Relaxed structures from a DFT study of Ti on S's site in free-standing monolayer 2H-MoS2

They can include metastable forms and reference structures, such as a clean host or a free molecule. Learned potentials proposed many of the starting structures, and made any amorphous part.

A slab (Mo36S71Ti, charge +2), relaxed in HSE06:
108
Lattice="18.902 0 0 -9.451 16.3696 0 0 0 19" pbc="T T F"
S 0.009 1.813 7.722
S 3.193 1.8 7.808
S 15.749 1.842 7.798
S -1.595 4.536 7.802
S 1.585 4.601 7.773
S -7.846 15.436 7.817
S 7.839 15.425 7.774
S 6.303 1.837 7.884
S 9.453 1.827 7.89
S 12.601 1.829 7.873
S 4.743 4.55 7.869
S 7.885 4.552 7.892
S 11.028 4.551 7.892
S 14.171 4.551 7.875
S -3.159 7.27 7.877
S -0.008 7.292 7.855
S 3.162 7.282 7.87
S 6.31 7.278 7.887
S 9.457 7.274 7.896
S 12.599 7.273 7.894
S -4.734 9.998 7.895
S -1.587 10.007 7.881
S 1.572 10.009 7.873
S 4.729 10.001 7.882
S 7.88 9.997 7.889
S 11.027 9.996 7.896
S -6.319 12.723 7.89
S -3.163 12.732 7.889
S -0.01 12.735 7.881
S 3.143 12.729 7.871
S 6.301 12.717 7.868
S 9.461 12.717 7.874
S -4.72 15.455 7.871
S -1.582 15.468 7.886
S 1.565 15.466 7.877
S 4.706 15.456 7.851
Mo 18.875 0.007 9.271
Mo -1.523 2.692 9.296
Mo 1.567 2.746 9.262
Mo 3.143 0.005 9.386
Mo 6.285 0.011 9.43
Mo 9.448 0.006 9.434
Mo 12.605 0.007 9.415
Mo 15.783 0.007 9.353
Mo 4.712 2.745 9.416
Mo 7.876 2.734 9.441
Mo 11.036 2.731 9.437
Mo 14.202 2.725 9.409
Mo -3.136 5.434 9.411
Mo 0.009 5.423 9.357
Mo 3.144 5.44 9.4
Mo 6.303 5.459 9.436
Mo 9.456 5.457 9.446
Mo 12.607 5.453 9.439
Mo -1.58 8.176 9.419
Mo 1.575 8.18 9.412
Mo 4.727 8.181 9.431
Mo 7.879 8.183 9.442
Mo 11.028 8.181 9.448
Mo 14.179 8.175 9.441
Mo -3.158 10.912 9.438
Mo -0.005 10.911 9.426
Mo 3.149 10.913 9.424
Mo 6.304 10.913 9.431
Mo 9.449 10.912 9.44
Mo 12.595 10.911 9.447
Mo -4.744 13.649 9.434
Mo -1.584 13.646 9.433
Mo 1.573 13.645 9.424
Mo 4.728 13.642 9.409
Mo 11.004 13.649 9.425
Mo 7.885 13.655 9.4
S 15.855 1.805 10.899
S -1.513 4.457 10.9
S 1.523 4.472 10.914
S 0 7.236 10.937
S 4.757 15.478 10.933
S 7.906 15.539 10.913
S 3.072 1.813 10.977
S 6.284 1.832 10.974
S 9.457 1.821 10.986
S 12.63 1.817 10.97
S 11.036 4.544 10.992
S 14.198 4.533 10.969
S 4.714 4.556 10.967
S 7.876 4.55 10.992
S -3.135 7.249 10.973
S 3.138 7.256 10.962
S 6.298 7.277 10.987
S 9.452 7.274 10.996
S 12.608 7.267 10.994
S -4.725 9.997 10.99
S -1.575 9.994 10.975
S 1.572 9.995 10.969
S 4.722 10.005 10.977
S 7.871 10.005 10.988
S 11.022 10.002 10.996
S -6.321 12.743 10.981
S -3.162 12.737 10.982
S -0.001 12.733 10.975
S 3.155 12.738 10.968
S 9.434 12.74 10.971
S 6.308 12.752 10.961
S -7.918 15.548 10.984
S -4.751 15.476 10.967
S -1.585 15.468 10.979
S 1.583 15.464 10.972
Ti 0.692 1.449 11.278

A slab (Mo36S71Ti, charge -1, net moment 1 μB), relaxed in r2SCAN+rVV10:
108
Lattice="19.0338 0 0 -9.5169 16.4837 0 0 0 19" pbc="T T F"
S 0.004 1.833 7.734
S 15.794 1.8 7.814
S -1.581 4.651 7.825
S -7.866 15.535 7.826
S 7.871 15.524 7.815
S 3.21 1.819 7.855
S 12.675 1.837 7.944
S 1.595 4.617 7.855
S 4.767 4.583 7.943
S 14.268 4.581 7.931
S -3.18 7.339 7.942
S 0.005 7.363 7.918
S -6.337 12.807 7.942
S 6.342 12.804 7.944
S 9.516 12.812 7.931
S 4.705 15.537 7.897
S -4.723 15.553 7.918
S 6.355 1.835 7.951
S 9.515 1.834 7.971
S 7.933 4.58 7.975
S 11.099 4.579 7.972
S 3.181 7.332 7.95
S 6.347 7.327 7.975
S 9.516 7.325 7.982
S 12.686 7.327 7.97
S -4.76 10.072 7.967
S -1.588 10.083 7.956
S 1.589 10.081 7.958
S 4.76 10.07 7.97
S 7.93 10.069 7.972
S 11.103 10.07 7.97
S -3.164 12.814 7.956
S -0.002 12.819 7.961
S 3.16 12.808 7.953
S -1.577 15.565 7.958
S 1.57 15.563 7.954
Mo 19.018 0.009 9.271
Mo 1.556 2.729 9.334
Mo 17.447 2.73 9.27
Mo 3.178 0.005 9.422
Mo 0.008 5.495 9.421
Mo 6.327 16.472 9.397
Mo 4.737 2.742 9.477
Mo 7.926 2.745 9.525
Mo 11.109 2.744 9.521
Mo 14.3 2.738 9.465
Mo -3.155 5.481 9.461
Mo 3.158 5.479 9.477
Mo 6.338 5.49 9.522
Mo 9.518 5.492 9.534
Mo 12.698 5.488 9.515
Mo -4.753 8.238 9.519
Mo -1.584 8.242 9.495
Mo 1.586 8.242 9.5
Mo 4.754 8.238 9.525
Mo 7.93 8.243 9.534
Mo 11.105 8.242 9.532
Mo -6.345 10.995 9.519
Mo -3.171 10.989 9.518
Mo 0 10.989 9.516
Mo 3.17 10.988 9.52
Mo 6.345 10.994 9.521
Mo 9.516 10.999 9.515
Mo -4.757 13.738 9.495
Mo -1.586 13.736 9.516
Mo 1.584 13.735 9.514
Mo 4.754 13.735 9.49
Mo -7.934 13.757 9.461
Mo 7.935 13.761 9.465
Mo -3.171 16.482 9.5
Mo -0.001 16.482 9.52
Mo 3.169 16.48 9.49
S -1.516 4.463 10.945
S -7.996 15.686 10.945
S 3.052 1.824 10.979
S 12.731 1.827 11.047
S 16.011 1.804 10.958
S 1.52 4.477 10.979
S 4.724 4.559 11.047
S 14.316 4.556 11.034
S -3.151 7.292 11.047
S -0.001 7.291 11.025
S -6.363 12.856 11.048
S 6.361 12.858 11.048
S 9.518 12.866 11.034
S -4.789 15.584 11.025
S 4.785 15.582 11.014
S 7.982 15.71 10.959
S 6.309 1.828 11.057
S 9.519 1.828 11.078
S 7.921 4.573 11.083
S 11.118 4.572 11.08
S 3.152 7.296 11.057
S 6.335 7.32 11.083
S 9.519 7.326 11.09
S 12.702 7.318 11.077
S -4.757 10.074 11.074
S -1.585 10.062 11.067
S 1.583 10.064 11.069
S 4.756 10.075 11.078
S 7.933 10.088 11.08
S 11.103 10.088 11.077
S -3.181 12.827 11.067
S 0 12.82 11.072
S 3.18 12.827 11.065
S -1.595 15.569 11.07
S 1.597 15.57 11.065
Ti -0.201 1.72 11.267

A slab (Mo36S71Ti, charge -1, net moment 1 μB), relaxed in r2SCAN+rVV10:
108
Lattice="19.0338 0 0 -9.5169 16.4837 0 0 0 19" pbc="T T F"
S 0 1.841 7.736
S 3.224 1.812 7.838
S 15.808 1.811 7.836
S -1.589 4.647 7.836
S 1.591 4.646 7.838
S -7.876 15.54 7.833
S 7.876 15.539 7.832
S 4.767 4.587 7.941
S 14.268 4.587 7.941
S -3.182 7.343 7.947
S 3.183 7.343 7.947
S 0.001 7.371 7.92
S -6.34 12.812 7.946
S 6.34 12.812 7.946
S 9.517 12.818 7.934
S -4.715 15.551 7.913
S 4.716 15.55 7.912
S 6.356 1.841 7.953
S 9.517 1.839 7.976
S 12.678 1.841 7.952
S 7.934 4.584 7.978
S 11.1 4.584 7.978
S 6.348 7.332 7.976
S 9.517 7.33 7.985
S 12.687 7.332 7.976
S -4.76 10.078 7.971
S -1.588 10.089 7.959
S 1.589 10.089 7.959
S 4.761 10.077 7.971
S 7.931 10.075 7.974
S 11.104 10.075 7.974
S -3.162 12.817 7.958
S 0 12.825 7.964
S 3.163 12.817 7.958
S -1.574 15.57 7.96
S 1.574 15.57 7.96
Mo -0.001 0.027 9.29
Mo -1.572 2.744 9.297
Mo 1.57 2.744 9.301
Mo 3.183 -0.001 9.417
Mo 15.852 -0.001 9.415
Mo 0.001 5.501 9.419
Mo 6.346 0.002 9.5
Mo 9.517 0.003 9.525
Mo 12.688 0.002 9.5
Mo 4.733 2.745 9.475
Mo 7.925 2.75 9.528
Mo 11.11 2.75 9.528
Mo 14.301 2.744 9.475
Mo -3.156 5.487 9.47
Mo 3.157 5.488 9.47
Mo 6.337 5.495 9.522
Mo 9.517 5.498 9.538
Mo 12.698 5.495 9.522
Mo -4.754 8.244 9.524
Mo -1.585 8.249 9.499
Mo 1.586 8.249 9.499
Mo 4.755 8.244 9.524
Mo 7.93 8.248 9.536
Mo 11.105 8.248 9.536
Mo -6.345 11.001 9.523
Mo -3.171 10.994 9.522
Mo 0 10.994 9.519
Mo 3.171 10.994 9.521
Mo 6.346 11.001 9.523
Mo 9.517 11.005 9.517
Mo -4.756 13.742 9.497
Mo -1.585 13.741 9.519
Mo 1.586 13.741 9.519
Mo 4.756 13.741 9.496
Mo -7.933 13.764 9.467
Mo 7.934 13.764 9.466
S 3.034 1.821 10.971
S 16.001 1.82 10.971
S -1.516 4.478 10.964
S 1.518 4.479 10.965
S 4.72 4.564 11.043
S 14.315 4.563 11.043
S 0.001 7.296 11.024
S 9.517 12.872 11.037
S -4.786 15.587 11.026
S 4.787 15.587 11.025
S -7.989 15.7 10.958
S 7.989 15.699 10.958
S 6.304 1.833 11.057
S 9.517 1.834 11.082
S 12.73 1.833 11.056
S 7.919 4.578 11.086
S 11.116 4.578 11.086
S -3.151 7.3 11.054
S 3.152 7.301 11.054
S 6.334 7.325 11.083
S 9.517 7.332 11.093
S 12.701 7.325 11.083
S -4.757 10.081 11.079
S -1.584 10.068 11.07
S 1.585 10.069 11.07
S 4.757 10.081 11.079
S 7.933 10.094 11.081
S 11.102 10.094 11.081
S -3.18 12.832 11.07
S 0 12.825 11.076
S 3.181 12.832 11.069
S -6.362 12.862 11.052
S 6.363 12.862 11.052
S -1.596 15.575 11.072
S 1.596 15.575 11.072
Ti -0.01 1.808 11.264

A slab (Mo36S71Ti, charge -1, net moment 1 μB), relaxed in HSE06:
108
Lattice="18.902 0 0 -9.451 16.3696 0 0 0 19" pbc="T T F"
S 0.002 1.821 7.734
S 3.185 1.809 7.843
S 15.679 1.787 7.798
S -1.568 4.624 7.807
S 1.585 4.584 7.842
S -7.807 15.428 7.807
S 7.812 15.412 7.797
S 6.31 1.823 7.929
S 9.45 1.822 7.949
S 12.587 1.824 7.926
S 11.022 4.548 7.95
S 14.168 4.549 7.912
S 4.734 4.552 7.923
S -3.156 7.29 7.918
S 0.007 7.312 7.898
S 3.159 7.282 7.928
S 12.599 7.276 7.947
S -4.725 10.004 7.942
S -1.574 10.015 7.933
S 1.579 10.014 7.936
S 4.727 10.001 7.948
S 7.875 9.998 7.948
S 11.027 10 7.945
S -6.29 12.719 7.917
S -3.14 12.727 7.933
S 0.001 12.733 7.94
S 3.14 12.722 7.934
S 6.297 12.715 7.924
S 9.449 12.722 7.91
S -4.69 15.448 7.898
S 4.678 15.433 7.886
S -1.565 15.459 7.936
S 1.561 15.457 7.935
S 7.879 4.548 7.952
S 6.303 7.276 7.952
S 9.45 7.274 7.957
Mo 17.311 2.717 9.246
Mo 9.432 16.362 9.246
Mo 1.549 2.715 9.322
Mo 3.158 0.007 9.397
Mo 14.197 2.722 9.441
Mo -3.136 5.447 9.432
Mo 3.139 5.444 9.45
Mo 0.011 5.46 9.397
Mo -7.877 13.657 9.43
Mo 7.88 13.66 9.439
Mo 6.288 16.36 9.374
Mo 6.303 -0.001 9.47
Mo 9.451 -0.001 9.491
Mo 4.708 2.725 9.45
Mo 7.871 2.727 9.494
Mo 11.03 2.727 9.493
Mo 6.296 5.453 9.491
Mo 9.452 5.455 9.503
Mo 12.609 5.452 9.485
Mo -4.72 8.183 9.486
Mo -1.572 8.187 9.465
Mo 1.576 8.188 9.47
Mo 4.722 8.181 9.493
Mo 7.876 8.186 9.502
Mo 11.029 8.186 9.499
Mo -6.299 10.918 9.485
Mo -3.148 10.915 9.486
Mo 0.001 10.915 9.486
Mo 3.15 10.913 9.49
Mo 6.302 10.916 9.491
Mo 9.451 10.921 9.483
Mo -4.722 13.643 9.464
Mo -1.573 13.642 9.486
Mo 1.575 13.641 9.486
Mo 4.722 13.639 9.464
Mo 3.148 16.368 9.465
S 3.042 1.812 10.949
S 15.885 1.796 10.929
S -1.513 4.445 10.91
S 1.517 4.459 10.949
S -7.935 15.564 10.908
S 7.924 15.584 10.928
S 6.268 1.816 11.02
S 9.451 1.817 11.041
S 12.637 1.817 11.013
S 4.695 4.53 11.01
S 7.867 4.543 11.044
S 11.039 4.543 11.042
S 14.215 4.531 10.998
S -3.13 7.246 11.008
S 0.001 7.245 10.989
S 3.132 7.249 11.019
S 6.293 7.27 11.044
S 9.454 7.277 11.049
S 12.614 7.27 11.037
S -4.723 10.005 11.033
S -1.573 9.995 11.028
S 1.574 9.996 11.032
S 4.724 10.005 11.039
S 7.879 10.017 11.041
S 11.027 10.017 11.036
S -3.158 12.738 11.027
S 0 12.732 11.035
S 3.158 12.738 11.03
S -6.317 12.764 11.007
S 6.317 12.763 11.012
S 9.456 12.772 10.996
S -4.753 15.476 10.989
S -1.583 15.462 11.032
S 1.585 15.463 11.03
S 4.754 15.475 10.98
Ti -0.242 1.683 11.266

A slab (Mo36S71Ti, charge -2), relaxed in r2SCAN+rVV10:
108
Lattice="19.0338 0 0 -9.5169 16.4837 0 0 0 19" pbc="T T F"
S 0.039 1.807 7.828
S 1.572 4.694 7.824
S 7.821 15.522 7.823
S 3.267 1.789 7.865
S 15.862 1.828 7.943
S -1.583 4.577 7.944
S -7.843 15.508 7.863
S 6.371 1.835 8.007
S 9.528 1.835 8.035
S 12.697 1.837 8.015
S 4.769 4.585 7.974
S 7.949 4.574 8.021
S 11.118 4.574 8.038
S 14.282 4.574 8.013
S -3.174 7.314 8.015
S 6.351 7.325 8.009
S 9.531 7.317 8.033
S 12.7 7.314 8.038
S -0.015 7.374 7.962
S 3.175 7.362 7.967
S -4.756 10.061 8.034
S -1.595 10.081 8.016
S 1.575 10.094 7.998
S 4.751 10.077 7.997
S 7.934 10.067 8.008
S 11.116 10.059 8.02
S -6.333 12.794 8.005
S -3.17 12.812 8.027
S -0.012 12.827 8.021
S 3.148 12.819 7.998
S 6.313 12.799 7.967
S 9.515 12.809 7.974
S -4.718 15.544 7.981
S -1.579 15.569 8.028
S 1.574 15.57 8.017
S 4.708 15.556 7.963
Mo 1.663 2.809 9.293
Mo 9.501 16.38 9.289
Mo -1.496 2.693 9.441
Mo 4.742 2.74 9.517
Mo 14.312 2.74 9.547
Mo -3.148 5.464 9.547
Mo 0.012 5.505 9.471
Mo 3.133 5.513 9.485
Mo 4.747 8.248 9.549
Mo 1.583 8.25 9.532
Mo 6.333 10.994 9.549
Mo 4.749 13.733 9.533
Mo -7.929 13.753 9.515
Mo 7.891 13.761 9.485
Mo -6.327 16.476 9.478
Mo 6.34 16.468 9.472
Mo 6.335 0 9.565
Mo 9.525 0 9.584
Mo 11.121 2.743 9.588
Mo 7.933 2.752 9.58
Mo 6.345 5.485 9.553
Mo 9.523 5.485 9.588
Mo 12.713 5.48 9.589
Mo -4.746 8.227 9.588
Mo -1.585 8.242 9.557
Mo 7.933 8.24 9.569
Mo 11.113 8.24 9.587
Mo -3.169 10.982 9.583
Mo -0.007 10.992 9.569
Mo 3.168 10.991 9.555
Mo 9.524 10.994 9.552
Mo 12.687 10.984 9.579
Mo -4.764 13.742 9.564
Mo -1.59 13.737 9.581
Mo 1.579 13.74 9.57
Mo 3.172 16.481 9.558
S 3.039 1.835 11.045
S 15.996 1.797 11.046
S -1.489 4.478 11.045
S 1.538 4.503 10.991
S 7.971 15.648 10.992
S -7.999 15.682 11.043
S 6.31 1.842 11.107
S 9.521 1.833 11.139
S 12.736 1.822 11.12
S 14.325 4.55 11.121
S 4.708 4.583 11.059
S 7.916 4.58 11.13
S 11.12 4.572 11.144
S -3.141 7.288 11.119
S 0.009 7.301 11.077
S 3.153 7.309 11.084
S 6.33 7.321 11.107
S 9.515 7.327 11.134
S 12.703 7.314 11.143
S -4.758 10.068 11.138
S -1.58 10.061 11.127
S 1.587 10.065 11.109
S 4.754 10.075 11.107
S 7.928 10.088 11.107
S 11.094 10.085 11.129
S -6.371 12.844 11.106
S -3.184 12.825 11.13
S -0.001 12.82 11.129
S 3.179 12.822 11.109
S 6.348 12.844 11.084
S 9.489 12.863 11.056
S -4.79 15.585 11.096
S -1.597 15.575 11.13
S 1.599 15.567 11.128
S 4.783 15.571 11.078
Ti 0.551 1.505 11.177

A slab (Mo36S71Ti, charge -2), relaxed in r2SCAN+rVV10:
108
Lattice="19.0338 0 0 -9.5169 16.4837 0 0 0 19" pbc="T T F"
S -0.004 1.829 7.75
S -1.568 4.625 7.835
S -7.831 15.518 7.783
S 7.828 15.532 7.826
S 3.201 1.825 7.868
S 12.614 1.82 7.882
S 15.833 1.814 7.852
S 1.594 4.595 7.873
S 11.088 4.58 7.947
S 14.262 4.57 7.888
S -3.174 7.327 7.921
S 12.688 7.327 7.938
S 0.012 7.363 7.912
S -4.75 10.068 7.944
S -1.579 10.081 7.945
S 11.111 10.06 7.945
S -6.324 12.797 7.919
S -3.155 12.811 7.943
S 6.329 12.816 7.944
S 9.527 12.801 7.902
S -4.711 15.551 7.908
S 1.569 15.558 7.95
S 6.343 1.837 7.954
S 9.493 1.83 7.959
S 4.761 4.577 7.952
S 7.923 4.578 7.97
S 3.181 7.325 7.955
S 6.342 7.324 7.974
S 9.511 7.325 7.965
S 1.598 10.092 7.961
S 4.758 10.075 7.974
S 7.926 10.07 7.962
S 0.003 12.819 7.96
S 3.182 12.839 7.971
S -1.578 15.562 7.952
S 4.75 15.585 7.952
Mo 9.521 16.434 9.221
Mo -1.56 2.73 9.338
Mo 3.188 0.001 9.41
Mo 1.54 2.701 9.361
Mo 14.225 2.672 9.356
Mo -3.153 5.47 9.444
Mo 0.014 5.5 9.423
Mo -7.922 13.748 9.435
Mo 7.956 13.73 9.445
Mo 12.659 0.036 9.48
Mo 15.908 0.082 9.481
Mo 4.73 2.738 9.489
Mo 7.918 2.743 9.521
Mo 11.094 2.742 9.496
Mo 3.155 5.471 9.485
Mo 6.336 5.488 9.523
Mo 9.515 5.495 9.517
Mo 12.701 5.489 9.472
Mo -4.752 8.233 9.492
Mo -1.586 8.24 9.482
Mo 1.588 8.246 9.497
Mo 4.753 8.237 9.525
Mo 7.931 8.244 9.523
Mo 11.111 8.236 9.508
Mo -6.338 10.986 9.494
Mo -3.167 10.985 9.501
Mo -0.001 10.989 9.513
Mo 3.177 11.003 9.524
Mo 6.349 11 9.517
Mo 9.531 10.992 9.493
Mo -4.751 13.731 9.479
Mo -1.586 13.733 9.511
Mo 1.58 13.738 9.519
Mo 4.777 13.763 9.513
Mo -3.172 16.479 9.496
Mo -0.006 16.478 9.513
S -1.53 4.52 10.945
S -7.98 15.675 10.926
S 3.05 1.802 10.996
S 12.732 1.838 11.042
S 1.514 4.477 10.984
S 14.317 4.478 10.966
S 11.127 4.577 11.046
S -3.16 7.282 11.025
S -0.005 7.301 11.02
S -6.357 12.844 11.025
S 9.544 12.847 11.016
S 6.381 12.861 11.047
S -4.785 15.572 11.014
S 4.783 15.641 11.031
S 8.023 15.637 10.973
S 6.309 1.822 11.059
S 9.517 1.827 11.069
S 4.725 4.558 11.055
S 7.928 4.575 11.077
S 3.15 7.298 11.058
S 6.341 7.323 11.079
S 9.526 7.327 11.072
S 12.711 7.303 11.051
S -4.755 10.063 11.051
S -1.589 10.057 11.057
S 1.587 10.071 11.067
S 4.762 10.08 11.076
S 7.946 10.089 11.065
S 11.114 10.077 11.055
S -3.181 12.818 11.054
S -0.005 12.818 11.073
S 3.188 12.847 11.071
S -1.595 15.566 11.065
S 1.594 15.581 11.06
Ti -0.213 1.426 11.235
S 16.416 1.755 11.25

A slab (Mo36S71Ti, charge -2, net moment 2 μB), relaxed in r2SCAN+rVV10:
108
Lattice="19.0338 0 0 -9.5169 16.4837 0 0 0 19" pbc="T T F"
S -0.014 1.821 7.781
S 15.776 1.791 7.849
S -1.57 4.677 7.835
S -7.835 15.529 7.835
S 7.855 15.511 7.849
S 3.185 1.828 7.921
S 1.592 4.588 7.921
S 6.343 1.838 8.003
S 9.508 1.833 8.023
S 12.662 1.829 7.988
S 4.758 4.576 8.001
S 7.926 4.577 8.026
S 11.092 4.577 8.014
S 14.264 4.576 7.965
S 3.18 7.318 8.003
S 6.343 7.32 8.026
S 9.511 7.32 8.023
S 12.687 7.326 8.003
S -3.176 7.351 7.968
S 0.014 7.373 7.954
S -4.753 10.074 7.998
S -1.577 10.088 7.994
S 1.596 10.084 8.008
S 4.758 10.061 8.022
S 7.926 10.062 8.014
S 11.104 10.068 8.003
S -6.323 12.801 7.968
S -3.153 12.817 7.994
S 0.007 12.822 8.011
S 3.169 12.813 8.012
S 6.331 12.795 7.988
S 9.511 12.809 7.964
S 4.726 15.547 7.973
S -4.709 15.553 7.954
S -1.57 15.567 8.008
S 1.579 15.566 8.012
Mo 17.408 2.767 9.278
Mo 9.517 16.436 9.278
Mo 1.513 2.703 9.412
Mo 3.19 -0.001 9.461
Mo 12.692 0.004 9.548
Mo 15.876 0.006 9.459
Mo 4.724 2.736 9.532
Mo 14.283 2.727 9.499
Mo -3.144 5.496 9.483
Mo 0.01 5.506 9.461
Mo 3.147 5.467 9.532
Mo 12.699 5.489 9.545
Mo -4.749 8.24 9.547
Mo -1.582 8.245 9.528
Mo 1.587 8.241 9.545
Mo -6.339 10.995 9.547
Mo 9.519 10.998 9.545
Mo -4.751 13.735 9.528
Mo 4.766 13.734 9.548
Mo 7.919 13.75 9.499
Mo -7.913 13.757 9.483
Mo -3.171 16.482 9.545
Mo 9.519 -0.001 9.571
Mo 7.917 2.745 9.575
Mo 11.106 2.745 9.567
Mo 6.333 5.485 9.574
Mo 9.516 5.492 9.578
Mo 4.752 8.228 9.575
Mo 7.93 8.239 9.578
Mo 11.105 8.241 9.564
Mo -3.165 10.991 9.552
Mo 0.004 10.99 9.561
Mo 3.175 10.988 9.571
Mo 6.346 10.99 9.567
Mo -1.581 13.736 9.561
Mo 1.588 13.735 9.568
S 3.042 1.806 11.03
S 16.011 1.836 11.026
S -1.518 4.48 10.972
S 1.501 4.476 11.03
S -7.98 15.673 10.971
S 8.012 15.692 11.026
S 6.303 1.824 11.106
S 9.514 1.831 11.125
S 12.725 1.835 11.097
S 4.715 4.552 11.101
S 7.922 4.573 11.131
S 11.122 4.579 11.117
S 14.322 4.562 11.052
S -3.15 7.297 11.077
S -0.005 7.298 11.066
S 3.147 7.29 11.106
S 6.337 7.318 11.13
S 9.523 7.327 11.128
S 12.707 7.317 11.105
S -4.755 10.073 11.102
S -1.584 10.062 11.103
S 1.585 10.063 11.115
S 4.759 10.068 11.125
S 7.943 10.087 11.117
S 11.106 10.089 11.105
S -3.179 12.824 11.103
S 0 12.818 11.118
S 3.186 12.827 11.117
S 6.368 12.847 11.097
S -6.357 12.851 11.077
S 9.528 12.866 11.052
S -4.783 15.574 11.066
S -1.594 15.568 11.115
S 1.601 15.573 11.117
S 4.8 15.59 11.067
Ti -0.463 1.561 11.219

A slab (Mo36S71Ti, charge -2, net moment 2 μB), relaxed in r2SCAN+rVV10:
108
Lattice="19.0338 0 0 -9.5169 16.4837 0 0 0 19" pbc="T T F"
S 0.005 1.833 7.737
S 15.791 1.803 7.82
S -1.577 4.652 7.837
S -7.859 15.536 7.834
S 7.867 15.521 7.82
S 3.212 1.823 7.865
S 1.597 4.615 7.866
S 14.268 4.58 7.949
S 0.007 7.364 7.936
S 9.517 12.812 7.947
S 4.703 15.535 7.91
S -4.721 15.553 7.935
S 6.355 1.837 7.969
S 9.515 1.836 7.991
S 12.675 1.837 7.96
S 4.768 4.583 7.962
S 7.937 4.582 7.996
S 11.1 4.582 7.993
S -3.18 7.338 7.961
S 3.183 7.331 7.969
S 6.35 7.328 7.997
S 9.518 7.326 8.005
S 12.688 7.328 7.993
S -4.759 10.071 7.989
S -1.586 10.082 7.977
S 1.589 10.082 7.979
S 4.761 10.068 7.991
S 7.933 10.07 7.994
S 11.104 10.072 7.993
S -6.335 12.807 7.96
S -3.164 12.815 7.977
S -0.003 12.817 7.982
S 3.162 12.808 7.973
S 6.342 12.805 7.96
S -1.575 15.566 7.979
S 1.569 15.564 7.973
Mo 19.018 0.007 9.269
Mo 1.555 2.726 9.343
Mo 17.447 2.726 9.274
Mo 3.179 0.015 9.432
Mo 0.014 5.493 9.434
Mo 6.328 16.479 9.403
Mo 6.344 0 9.516
Mo 9.517 0.001 9.538
Mo 4.734 2.739 9.491
Mo 7.924 2.747 9.543
Mo 11.111 2.745 9.539
Mo 14.302 2.732 9.476
Mo -3.15 5.478 9.475
Mo 3.154 5.476 9.491
Mo 6.34 5.491 9.54
Mo 12.702 5.488 9.533
Mo -4.75 8.236 9.538
Mo -1.583 8.238 9.513
Mo 1.588 8.239 9.517
Mo 4.755 8.234 9.543
Mo -6.343 10.998 9.538
Mo -3.17 10.99 9.537
Mo 0 10.987 9.535
Mo 3.173 10.989 9.538
Mo 6.346 10.997 9.539
Mo 9.518 11.006 9.533
Mo -4.759 13.739 9.512
Mo -1.586 13.736 9.535
Mo 1.584 13.734 9.532
Mo 4.757 13.737 9.503
Mo -7.933 13.762 9.474
Mo 7.935 13.763 9.475
Mo 3.172 16.482 9.503
Mo 9.52 5.494 9.554
Mo 7.932 8.245 9.555
Mo 11.106 8.244 9.553
S 3.049 1.828 10.991
S 16.02 1.803 10.969
S -1.51 4.455 10.953
S 1.52 4.472 10.99
S 14.322 4.55 11.046
S 0.001 7.286 11.039
S 9.517 12.875 11.046
S -4.792 15.587 11.038
S 4.789 15.585 11.023
S -7.999 15.696 10.951
S 7.985 15.721 10.966
S 6.306 1.83 11.071
S 9.519 1.829 11.093
S 12.735 1.826 11.061
S 4.722 4.556 11.059
S 7.923 4.574 11.1
S 11.121 4.573 11.096
S -3.148 7.287 11.063
S 3.153 7.292 11.072
S 6.336 7.32 11.1
S 9.52 7.327 11.108
S 12.705 7.316 11.094
S -4.756 10.073 11.091
S -1.583 10.06 11.083
S 1.585 10.063 11.085
S 4.758 10.074 11.093
S 7.936 10.093 11.096
S 11.102 10.093 11.094
S -3.182 12.829 11.083
S 0 12.819 11.088
S 3.184 12.829 11.079
S -6.365 12.861 11.062
S 6.364 12.863 11.06
S -1.594 15.572 11.085
S 1.599 15.573 11.079
Ti -0.219 1.687 11.263
